Relaxed structures: P-3m1 BaMg2P2(0001) on Pcca BiGaO3(001)

5 cells of BaMg2P2(0001) on 3 of BiGaO3(001), with [1-100] along [1-10]; the film is strained by +4.2% and −2.2% in the plane and −0.4% along its normal. The learned potential PET-MAD placed the film on the substrate, for up to three pairs of terminations. DFT then relaxed up to 6 Å on each side of the interface, with the rest of the substrate held and the rest of the film rigid, and the same atoms of each slab alone.

The interface (15 Ba, 24 Bi, 24 Ga, 30 Mg, 72 O and 30 P atoms), relaxed in r2SCAN+rVV10:
195
Lattice="5.1431 5.4134 0 -10.2863 5.4134 0 0 0 56" pbc="T T F"
O -1.746 3.028 7.006
O -6.889 8.441 7.006
O -1.746 8.442 7.006
Bi -5.417 4.145 8.017
Bi -0.274 4.145 8.017
Bi -5.417 9.559 8.017
Ga -2.434 2.04 8.347
Ga -7.577 7.453 8.347
Ga -2.434 7.453 8.347
O 0.916 2.176 8.664
O -4.228 7.589 8.664
O 0.916 7.589 8.664
O -6.655 5.956 8.936
O -1.512 5.956 8.936
O 3.631 5.956 8.936
O -1.524 3.261 9.632
O -6.667 8.675 9.632
O -1.524 8.675 9.632
O -4.262 4.848 10.127
O 0.881 4.848 10.127
O -4.262 10.261 10.127
Bi -0.081 1.34 10.434
Bi -5.224 6.753 10.434
Bi -0.081 6.754 10.434
Ga -7.834 4.161 10.777
Ga -2.691 4.161 10.777
Ga 2.452 4.161 10.777
O -3.263 2.678 11.791
O 1.88 2.678 11.791
O -3.263 8.092 11.791
O -6.973 5.403 11.85
O -1.83 5.403 11.85
O 3.313 5.403 11.85
Ga -2.572 1.353 12.903
Ga -7.715 6.767 12.903
Ga -2.572 6.767 12.903
Bi -5.143 4.06 13.168
Bi 0 4.06 13.168
Bi -5.143 9.473 13.168
O -1.187 2.194 13.79
O -9.099 5.926 13.79
O -3.956 5.926 13.79
O 1.187 5.926 13.79
O -6.33 7.608 13.79
O -1.187 7.608 13.79
O -3.956 3.219 14.797
O 1.187 3.219 14.797
O -6.33 4.901 14.797
O -1.187 4.901 14.797
O 3.956 4.901 14.797
O -3.956 8.632 14.797
Bi 0 1.353 15.418
Bi -5.143 6.767 15.418
Bi 0 6.767 15.418
Ga -7.715 4.06 15.683
Ga -2.572 4.06 15.683
Ga 2.572 4.06 15.683
O -1.854 2.707 16.763
O -8.432 5.413 16.763
O -3.289 5.413 16.763
O 1.854 5.413 16.763
O -6.997 8.12 16.763
O -1.854 8.12 16.763
Ga -2.572 1.353 17.842
Ga -7.715 6.767 17.842
Ga -2.572 6.767 17.842
Bi -5.143 4.06 18.107
Bi 0 4.06 18.107
Bi -5.143 9.473 18.107
O -3.956 2.194 18.729
O 1.187 2.194 18.729
O -6.33 5.926 18.729
O -1.187 5.926 18.729
O 3.956 5.926 18.729
O -3.956 7.608 18.729
O -1.187 3.219 19.736
O -9.099 4.901 19.736
O -3.956 4.901 19.736
O 1.187 4.901 19.736
O -6.33 8.632 19.736
O -1.187 8.632 19.736
Bi 0 1.353 20.357
Bi -5.143 6.767 20.357
Bi 0 6.767 20.357
Ga -7.715 4.06 20.622
Ga -2.572 4.06 20.622
Ga 2.572 4.06 20.622
O -6.968 5.441 21.626
O -3.32 2.724 21.717
O 1.756 2.74 21.687
O -1.873 5.41 21.728
O 3.249 5.375 21.739
O -3.236 8.141 21.741
Ga -2.498 1.42 22.722
Ga -7.632 6.858 22.671
Ga -2.435 6.852 22.817
Bi -5 9.544 22.945
Bi -5.053 4.034 23.186
Bi -0.06 3.931 23.251
O -6.069 7.63 23.259
O -1 2.074 23.506
O -0.899 7.514 23.635
O -8.737 5.873 23.761
O -3.669 5.93 23.873
O 1.513 5.916 23.896
O -3.676 8.629 24.484
O 1.398 3.192 24.691
O -3.708 3.345 24.797
O 4.294 4.722 24.818
O -6.098 4.953 24.857
Ga 2.491 4.607 25.005
Ga -7.891 4.718 25.013
O -1.011 4.868 25.103
Ga -2.848 4.933 25.317
Bi -5.159 7.104 25.371
Bi 0.368 6.793 25.563
Bi 0.013 1.303 25.825
O -8.559 5.622 26.433
O 2.174 5.693 26.423
O -3.534 6.166 26.485
Mg 2.859 5.066 28.164
Mg -8.031 5.869 28.27
Mg -3.821 6.83 28.322
Mg -1.026 3.877 28.52
P -0.308 1.367 28.712
Mg -5.125 2.717 28.707
P -6.383 7.808 28.745
P -2.336 8.82 29.132
P -3.356 4.412 29.249
P 0.616 5.655 29.247
Ba -4.782 9.555 31.021
Ba 1.46 3.077 31.089
Ba -2.678 1.97 31.237
Ba -5.798 5.291 31.163
Ba -1.721 6.332 31.282
P -5.109 2.737 33.253
P -0.994 3.819 33.253
P 3.12 4.902 33.253
P -8.195 5.985 33.253
P -4.08 7.067 33.253
Mg -0.311 1.317 34.013
Mg -3.397 4.565 34.013
Mg 0.717 5.648 34.013
Mg -6.483 7.813 34.013
Mg -2.369 8.896 34.013
Mg -5.108 2.712 35.862
Mg -0.993 3.794 35.862
Mg 3.121 4.877 35.862
Mg -8.194 5.96 35.862
Mg -4.079 7.042 35.862
P -0.31 1.294 36.621
P -3.396 4.542 36.621
P 0.718 5.625 36.621
P -6.482 7.79 36.621
P -2.367 8.873 36.621
Ba -2.711 2.015 38.714
Ba 1.404 3.098 38.714
Ba -5.796 5.263 38.714
Ba -1.682 6.346 38.714
Ba -4.768 9.594 38.714
P -5.109 2.737 40.804
P -0.994 3.819 40.804
P 3.12 4.902 40.804
P -8.195 5.985 40.804
P -4.08 7.067 40.804
Mg -0.311 1.317 41.564
Mg -3.397 4.565 41.564
Mg 0.717 5.648 41.564
Mg -6.483 7.813 41.564
Mg -2.369 8.896 41.564
Mg -5.108 2.712 43.413
Mg -0.993 3.794 43.413
Mg 3.121 4.877 43.413
Mg -8.194 5.96 43.413
Mg -4.079 7.042 43.413
P -0.31 1.294 44.173
P -3.396 4.542 44.173
P 0.718 5.625 44.173
P -6.482 7.79 44.173
P -2.367 8.873 44.173
Ba -2.714 2.034 46.245
Ba 1.401 3.116 46.245
Ba -5.8 5.282 46.245
Ba -1.685 6.364 46.245
Ba -4.771 9.612 46.245
P -5.111 2.746 48.409
P -0.997 3.828 48.409
P 3.118 4.911 48.409
P -8.197 5.994 48.409
P -4.083 7.076 48.409
Mg -0.314 1.329 48.95
Mg -3.4 4.577 48.95
Mg 0.714 5.66 48.95
Mg -6.486 7.825 48.95
Mg -2.372 8.908 48.95

The strained slab of P-3m1 BaMg2P2(0001) alone (15 Ba, 30 Mg and 30 P atoms), relaxed in r2SCAN+rVV10:
75
Lattice="5.1431 5.4134 0 -10.2863 5.4134 0 0 0 33.6" pbc="T T F"
Mg -5.135 2.703 6.56
Mg -1.021 3.785 6.56
Mg 3.094 4.868 6.56
Mg -8.221 5.951 6.56
Mg -4.106 7.033 6.56
P -0.335 1.283 7.106
P -3.421 4.531 7.106
P 0.694 5.614 7.106
P -6.506 7.779 7.106
P -2.392 8.862 7.106
Ba -2.731 1.998 9.269
Ba 1.383 3.08 9.269
Ba -5.817 5.246 9.269
Ba -1.702 6.328 9.269
Ba -4.788 9.576 9.269
P -5.13 2.736 11.343
P -1.016 3.819 11.343
P 3.099 4.901 11.343
P -8.216 5.984 11.343
P -4.101 7.067 11.343
Mg -0.333 1.316 12.102
Mg -3.419 4.564 12.102
Mg 0.696 5.647 12.102
Mg -6.505 7.812 12.102
Mg -2.39 8.895 12.102
Mg -5.129 2.711 13.951
Mg -1.015 3.794 13.951
Mg 3.1 4.876 13.951
Mg -8.215 5.959 13.951
Mg -4.1 7.042 13.951
P -0.332 1.294 14.711
P -3.417 4.542 14.711
P 0.697 5.624 14.711
P -6.503 7.79 14.711
P -2.389 8.872 14.711
Ba -2.732 2.014 16.803
Ba 1.383 3.097 16.803
Ba -5.818 5.262 16.803
Ba -1.703 6.345 16.803
Ba -4.789 9.593 16.803
P -5.13 2.736 18.894
P -1.016 3.819 18.894
P 3.099 4.901 18.894
P -8.216 5.984 18.894
P -4.101 7.067 18.894
Mg -0.333 1.316 19.653
Mg -3.419 4.564 19.653
Mg 0.696 5.647 19.653
Mg -6.505 7.812 19.653
Mg -2.39 8.895 19.653
Mg -5.129 2.711 21.502
Mg -1.015 3.794 21.502
Mg 3.1 4.876 21.502
Mg -8.215 5.959 21.502
Mg -4.1 7.042 21.502
P -0.332 1.294 22.262
P -3.417 4.542 22.262
P 0.697 5.624 22.262
P -6.503 7.79 22.262
P -2.389 8.872 22.262
Ba -2.735 2.033 24.334
Ba 1.379 3.115 24.334
Ba -5.821 5.281 24.334
Ba -1.706 6.364 24.334
Ba -4.792 9.611 24.334
P -5.133 2.745 26.498
P -1.018 3.828 26.498
P 3.096 4.91 26.498
P -8.219 5.993 26.498
P -4.104 7.076 26.498
Mg -0.336 1.329 27.04
Mg -3.422 4.577 27.04
Mg 0.693 5.659 27.04
Mg -6.508 7.825 27.04
Mg -2.393 8.907 27.04
